Relaxed structures from a DFT study of the reaction O-Hf(NEtMe)3* + O → O-Hf(NEtMe)2(NMeCHMe)* + OH (hydrogen abstraction by a radical; following O-H* + Hf(NEtMe)4 → O-Hf(NEtMe)3* + HNEtMe; the grafted Hf is bonded to two O of the surface) on hydroxylated monoclinic HfO2(-111), with 2.3 terminal OH and 2.3 bridging OH per nm²

They can include metastable forms and reference structures, such as a clean host or a free molecule. Learned potentials proposed many of the starting structures, and made any amorphous part.

A slab (C9H34Hf37N3O78, net moment 1 μB), relaxed in r2SCAN+rVV10 with the first 45 atoms held:
161
Lattice="11.8704 0 0 -4.9449 11.0328 0 0 0 30" pbc="T T F"
H 5.751 0.775 6.004
H 0.148 4.439 6
H 6.411 8.122 6.001
O 6.536 0.742 6.556
O 0.933 4.409 6.553
O 7.196 8.091 6.554
H 7.313 2.317 6.789
H 1.708 5.995 6.787
H -3.897 9.674 6.787
O 7.827 3.063 7.194
O 2.221 6.74 7.193
O -3.384 10.418 7.194
O 10.59 0.437 7.717
O 4.985 4.115 7.717
O -0.62 7.793 7.717
O 4.18 0.523 7.891
O -1.425 4.201 7.891
O 4.84 7.878 7.891
O 1.743 1.992 8.309
Hf 9.5 2.307 8.263
O 8.008 5.67 8.308
Hf 3.895 5.984 8.263
O 2.403 9.348 8.307
Hf -1.71 9.662 8.263
Hf 6.26 0.164 8.485
O 8.253 0.694 8.528
Hf 3.756 2.563 8.468
Hf 0.655 3.841 8.484
O 2.648 4.372 8.528
Hf -1.849 6.241 8.467
Hf 6.92 7.519 8.484
O -2.957 8.05 8.527
Hf 4.416 9.918 8.467
Hf 0.508 0.409 8.787
Hf 6.774 4.087 8.787
Hf 1.168 7.764 8.787
O 5.817 2.116 9.188
O 0.213 5.793 9.187
O 6.478 9.47 9.187
O -0.556 2.245 9.378
O 5.71 5.923 9.378
O 0.104 9.6 9.378
O 8.502 3.201 9.728
O 2.897 6.879 9.728
O -2.708 10.556 9.728
O 3.698 2.757 10.428
O -1.908 6.458 10.443
O 4.361 10.116 10.432
O 6.608 0.142 10.788
O 1.004 3.828 10.787
O 7.287 7.506 10.806
O 0.206 0.289 10.941
O 6.476 3.982 10.937
O 0.864 7.664 10.949
Hf 5.495 1.971 11.285
Hf -0.133 5.671 11.322
Hf 6.159 9.328 11.293
Hf -0.27 2.275 11.527
Hf 6.001 5.964 11.537
O 4.224 0.413 11.628
O -1.388 4.083 11.598
O 4.884 7.772 11.609
Hf 0.387 9.638 11.606
O 9.623 1.674 11.663
Hf 8.512 3.486 11.746
O 4.019 5.368 11.664
Hf 2.9 7.182 11.743
O -1.582 9.03 11.7
Hf -2.685 10.838 11.753
Hf 8.358 0.116 11.975
Hf 2.756 3.811 11.954
Hf -2.812 7.449 12.035
O 1.779 1.783 12.333
O 8.039 5.468 12.368
O 2.428 9.159 12.358
O 7.225 1.942 12.5
O 1.628 5.642 12.501
O -3.966 9.302 12.531
O 4.566 3.021 12.819
O 5.207 10.353 12.839
O -1.068 6.634 12.899
O -0.279 2.542 13.551
O 5.983 6.224 13.568
O 0.362 9.895 13.643
O 8.803 3.475 13.89
O 3.198 7.202 13.905
O 2.423 3.688 14.028
O -2.386 10.873 13.974
O 3.096 11.028 14.08
O -3.159 7.339 14.163
Hf 1.473 1.689 14.454
Hf 7.731 5.342 14.484
Hf 2.095 9.038 14.496
O 6.252 8.751 14.735
O 5.606 1.427 14.804
Hf 7.6 1.926 14.8
Hf 4.506 3.259 14.763
O 0 5.042 14.81
Hf 1.986 5.603 14.776
Hf -3.654 9.306 14.763
Hf 5.137 10.564 14.797
O 0.225 0.105 14.96
Hf -1.266 3.429 15.032
O 6.52 3.785 14.999
Hf -1.111 6.811 14.99
Hf 4.987 7.157 15.017
O 0.916 7.429 15.031
Hf -0.61 10.935 15.219
O 9.676 1.558 15.425
O 4.069 5.264 15.395
O 3.259 1.767 15.471
O 9.481 5.224 15.53
O -1.511 8.935 15.493
O 3.924 9.013 15.565
O 0.458 2.669 16.064
O 6.675 6.395 16.108
O 1.184 10.083 16.091
H 0.983 3.424 16.445
H 7.181 7.135 16.496
H 1.706 10.819 16.501
O 1.796 4.927 16.709
O 7.365 1.377 16.756
O -3.807 8.877 16.767
H 2.649 4.837 17.144
H 1.844 0.694 17.206
H 8.196 1.341 17.238
H -0.955 4.052 17.449
N -1.116 6.924 17.359
H 0.495 8.307 17.464
N -1.184 10.873 17.529
Hf -2.075 8.864 17.573
H 3.531 2.6 17.701
H 9.103 5.735 17.846
H 0.961 6.658 17.793
C 2.6 0.661 17.994
C 0.159 7.382 17.955
C -1.764 5.922 18.235
H 5.391 0.941 18.377
C 2.921 2.082 18.441
C -1.032 4.602 18.389
H 0.648 10.233 18.395
C -0.086 11.028 18.51
H 1.987 2.636 18.557
H -0.007 4.737 18.737
H 2.128 0.151 18.851
H 0.054 7.55 19.036
H -1.563 3.964 19.098
H 7.408 8.479 19.063
H -1.873 6.354 19.239
H 3.447 2.099 19.396
H -0.479 10.99 19.532
N -2.456 8.724 19.656
C 8.011 8.436 19.97
H 7.893 7.436 20.407
H -0.584 8.992 20.544
C -1.621 8.752 20.742
H 7.599 9.16 20.681
C -2.073 8.676 22.158
H -2.687 7.793 22.366
H -2.672 9.545 22.47
H -1.206 8.633 22.818

A slab (C9H34Hf37N3O78, net moment 1 μB), relaxed in r2SCAN+rVV10 with the first 45 atoms held:
161
Lattice="11.8704 0 0 -4.9449 11.0328 0 0 0 30" pbc="T T F"
H 5.751 0.775 6.004
H 0.148 4.439 6
H 6.411 8.122 6.001
O 6.536 0.742 6.556
O 0.933 4.409 6.553
O 7.196 8.091 6.554
H 7.313 2.317 6.789
H 1.708 5.995 6.787
H -3.897 9.674 6.787
O 7.827 3.063 7.194
O 2.221 6.74 7.193
O -3.384 10.418 7.194
O 10.59 0.437 7.717
O 4.985 4.115 7.717
O -0.62 7.793 7.717
O 4.18 0.523 7.891
O -1.425 4.201 7.891
O 4.84 7.878 7.891
O 1.743 1.992 8.309
Hf 9.5 2.307 8.263
O 8.008 5.67 8.308
Hf 3.895 5.984 8.263
O 2.403 9.348 8.307
Hf -1.71 9.662 8.263
Hf 6.26 0.164 8.485
O 8.253 0.694 8.528
Hf 3.756 2.563 8.468
Hf 0.655 3.841 8.484
O 2.648 4.372 8.528
Hf -1.849 6.241 8.467
Hf 6.92 7.519 8.484
O -2.957 8.05 8.527
Hf 4.416 9.918 8.467
Hf 0.508 0.409 8.787
Hf 6.774 4.087 8.787
Hf 1.168 7.764 8.787
O 5.817 2.116 9.188
O 0.213 5.793 9.187
O 6.478 9.47 9.187
O -0.556 2.245 9.378
O 5.71 5.923 9.378
O 0.104 9.6 9.378
O 8.502 3.201 9.728
O 2.897 6.879 9.728
O -2.708 10.556 9.728
O 3.696 2.756 10.43
O -1.908 6.454 10.44
O 4.363 10.119 10.433
O 6.607 0.144 10.789
O 1.006 3.825 10.789
O 7.286 7.507 10.803
O 0.207 0.292 10.94
O 6.474 3.981 10.937
O 0.865 7.663 10.949
Hf 5.494 1.971 11.286
Hf -0.13 5.669 11.318
Hf 6.159 9.329 11.293
Hf -0.269 2.275 11.53
Hf 6 5.963 11.535
O 4.223 0.413 11.627
O -1.386 4.083 11.602
O 4.884 7.773 11.604
Hf 0.386 9.639 11.606
O 9.624 1.675 11.665
Hf 8.511 3.487 11.746
O 4.019 5.365 11.665
Hf 2.901 7.181 11.743
O -1.584 9.032 11.697
Hf -2.687 10.84 11.754
Hf 8.359 0.118 11.974
Hf 2.756 3.807 11.96
Hf -2.815 7.453 12.026
O 1.776 1.781 12.347
O 8.038 5.468 12.362
O 2.428 9.161 12.354
O 7.224 1.942 12.5
O 1.63 5.638 12.501
O -3.967 9.306 12.531
O 4.563 3.015 12.825
O 5.21 10.355 12.842
O -1.063 6.64 12.886
O -0.278 2.54 13.558
O 5.982 6.228 13.565
O 0.359 9.9 13.642
O 8.799 3.479 13.891
O 3.209 7.203 13.9
O 2.422 3.683 14.038
O -2.389 10.872 13.981
O -3.161 7.341 14.143
O 3.097 11.029 14.077
Hf 1.468 1.688 14.472
Hf 7.729 5.345 14.479
Hf 2.102 9.044 14.486
O 6.254 8.753 14.741
O 5.6 1.423 14.817
Hf 7.596 1.927 14.797
Hf 4.504 3.254 14.77
O 0.003 5.046 14.805
Hf 1.99 5.605 14.773
Hf -3.649 9.296 14.77
Hf 5.14 10.566 14.8
O 0.229 0.101 14.986
Hf -1.267 3.439 15.029
O 6.516 3.783 14.995
Hf -1.103 6.827 14.962
Hf 4.991 7.157 15.02
O 0.924 7.435 14.997
Hf -0.62 10.922 15.225
O 9.675 1.562 15.42
O 4.067 5.262 15.398
O 3.254 1.761 15.493
O 9.486 5.245 15.512
O -1.51 8.92 15.489
O 3.924 9.016 15.564
O 0.431 2.687 16.088
O 6.678 6.39 16.097
O 1.188 10.089 16.084
H 0.96 3.443 16.459
H 7.188 7.126 16.492
H 1.713 10.826 16.489
O 1.779 4.95 16.714
O 7.374 1.372 16.753
O -3.78 8.792 16.754
H 1.782 0.573 17.202
H 8.208 1.333 17.229
H 2.621 4.857 17.167
N -0.996 6.906 17.349
H 0.481 8.434 17.319
H -0.679 4.843 17.601
Hf -2.072 8.776 17.606
N -1.222 10.816 17.557
H 3.343 2.559 17.7
H 1.11 6.845 17.681
H -2.344 5.389 17.822
C 0.256 7.505 17.856
C 2.525 0.572 18.004
C -1.306 5.634 18.044
H 5.344 1.027 18.208
C 2.778 2.007 18.449
H 0.669 10.338 18.397
C 4.855 0.083 18.462
H 1.816 2.506 18.578
H 6.463 8.465 18.717
H 7.175 6.863 18.765
H 2.048 0.049 18.851
H 0.21 7.71 18.935
H 3.312 2.054 19.397
C 6.879 7.711 19.398
H 4.52 0.147 19.502
C -1.099 5.595 19.552
N -2.675 8.6 19.631
H -0.053 5.722 19.835
H -1.414 4.614 19.913
H -1.703 6.348 20.058
H 6.078 7.37 20.055
C 8.012 8.226 20.201
H -0.713 9.183 20.182
C -1.686 8.991 20.636
H -1.991 9.903 21.162
H 7.92 8.312 21.28
H -1.548 8.2 21.383

A slab (C9H34Hf37N3O78, net moment 1 μB), relaxed in r2SCAN+rVV10 with the first 45 atoms held:
161
Lattice="11.8704 0 0 -4.9449 11.0328 0 0 0 30" pbc="T T F"
H 5.751 0.775 6.004
H 0.148 4.439 6
H 6.411 8.122 6.001
O 6.536 0.742 6.556
O 0.933 4.409 6.553
O 7.196 8.091 6.554
H 7.313 2.317 6.789
H 1.708 5.995 6.787
H -3.897 9.674 6.787
O 7.827 3.063 7.194
O 2.221 6.74 7.193
O -3.384 10.418 7.194
O 10.59 0.437 7.717
O 4.985 4.115 7.717
O -0.62 7.793 7.717
O 4.18 0.523 7.891
O -1.425 4.201 7.891
O 4.84 7.878 7.891
O 1.743 1.992 8.309
Hf 9.5 2.307 8.263
O 8.008 5.67 8.308
Hf 3.895 5.984 8.263
O 2.403 9.348 8.307
Hf -1.71 9.662 8.263
Hf 6.26 0.164 8.485
O 8.253 0.694 8.528
Hf 3.756 2.563 8.468
Hf 0.655 3.841 8.484
O 2.648 4.372 8.528
Hf -1.849 6.241 8.467
Hf 6.92 7.519 8.484
O -2.957 8.05 8.527
Hf 4.416 9.918 8.467
Hf 0.508 0.409 8.787
Hf 6.774 4.087 8.787
Hf 1.168 7.764 8.787
O 5.817 2.116 9.188
O 0.213 5.793 9.187
O 6.478 9.47 9.187
O -0.556 2.245 9.378
O 5.71 5.923 9.378
O 0.104 9.6 9.378
O 8.502 3.201 9.728
O 2.897 6.879 9.728
O -2.708 10.556 9.728
O 3.696 2.754 10.43
O -1.909 6.453 10.439
O 4.362 10.119 10.432
O 6.606 0.144 10.789
O 1.006 3.823 10.788
O 7.286 7.505 10.802
O 0.207 0.292 10.939
O 6.475 3.981 10.937
O 0.866 7.664 10.948
Hf 5.494 1.97 11.286
Hf -0.129 5.668 11.315
Hf 6.159 9.329 11.293
Hf -0.27 2.274 11.531
Hf 6 5.963 11.537
O 4.223 0.413 11.631
O -1.385 4.083 11.602
O 4.885 7.772 11.604
Hf 0.385 9.639 11.608
O 9.623 1.677 11.665
Hf 8.511 3.489 11.747
O 4.019 5.365 11.664
Hf 2.901 7.182 11.743
O -1.584 9.031 11.696
Hf -2.687 10.838 11.754
Hf 8.359 0.119 11.974
Hf 2.757 3.806 11.958
Hf -2.818 7.454 12.024
O 1.777 1.777 12.349
O 8.038 5.469 12.364
O 2.427 9.162 12.355
O 7.224 1.944 12.501
O 1.632 5.638 12.499
O -3.967 9.306 12.524
O 4.566 3.017 12.824
O 5.207 10.356 12.839
O -1.061 6.641 12.88
O -0.28 2.539 13.559
O 5.984 6.226 13.568
O 0.354 9.892 13.646
O 8.799 3.481 13.894
O 3.212 7.203 13.899
O 2.423 3.683 14.034
O -2.387 10.863 13.991
O -3.158 7.344 14.141
O 3.096 11.03 14.076
Hf 1.468 1.686 14.472
Hf 7.729 5.347 14.484
Hf 2.102 9.045 14.487
O 6.25 8.753 14.731
O 5.598 1.422 14.815
Hf 7.594 1.927 14.801
Hf 4.505 3.254 14.769
O 0.005 5.041 14.798
Hf 1.993 5.602 14.769
Hf -3.654 9.295 14.778
Hf 5.137 10.567 14.798
Hf -1.096 6.822 14.948
O 0.223 0.103 14.978
Hf -1.268 3.438 15.03
O 6.517 3.784 14.999
Hf 4.991 7.159 15.02
O 0.928 7.431 14.984
Hf -0.62 10.923 15.232
O 9.671 1.563 15.424
O 4.067 5.262 15.398
O 3.255 1.764 15.489
O 9.487 5.251 15.516
O -1.503 8.9 15.514
O 3.924 9.016 15.565
O 0.433 2.683 16.086
O 6.677 6.396 16.105
O 1.189 10.093 16.085
H 0.963 3.44 16.456
H 7.187 7.129 16.506
H 1.71 10.831 16.495
O 1.779 4.942 16.709
O 7.362 1.371 16.757
O -3.787 8.825 16.752
H 1.767 0.578 17.158
H 8.194 1.332 17.237
H 2.623 4.845 17.159
N -0.935 6.884 17.336
H 0.469 8.471 17.303
H -0.728 4.787 17.418
N -1.252 10.797 17.527
H 1.186 6.913 17.594
Hf -2.056 8.726 17.597
H 3.361 2.536 17.717
C 0.307 7.519 17.822
C 2.5 0.557 17.967
H -2.282 5.415 17.969
C -1.205 5.589 18.002
H 5.274 0.962 18.34
C 2.766 1.981 18.441
H 0.609 10.265 18.405
C -0.16 11.029 18.499
H 1.81 2.496 18.555
H 2.016 0.026 18.803
H 0.286 7.697 18.904
H 7.045 9.194 18.934
H 6.529 7.515 19.122
H 3.277 2.002 19.403
C -0.699 5.432 19.427
H 0.39 5.429 19.471
H -0.547 11.003 19.522
C 7.144 8.307 19.557
C -3.3 7.872 19.71
N -2.241 8.761 19.709
H -1.048 4.472 19.814
H -1.071 6.214 20.087
H 8.714 6.944 20.272
H 6.722 8.539 20.547
H -0.374 9.071 20.645
C -1.397 8.781 20.889
H -1.37 7.802 21.385
H -1.781 9.498 21.626
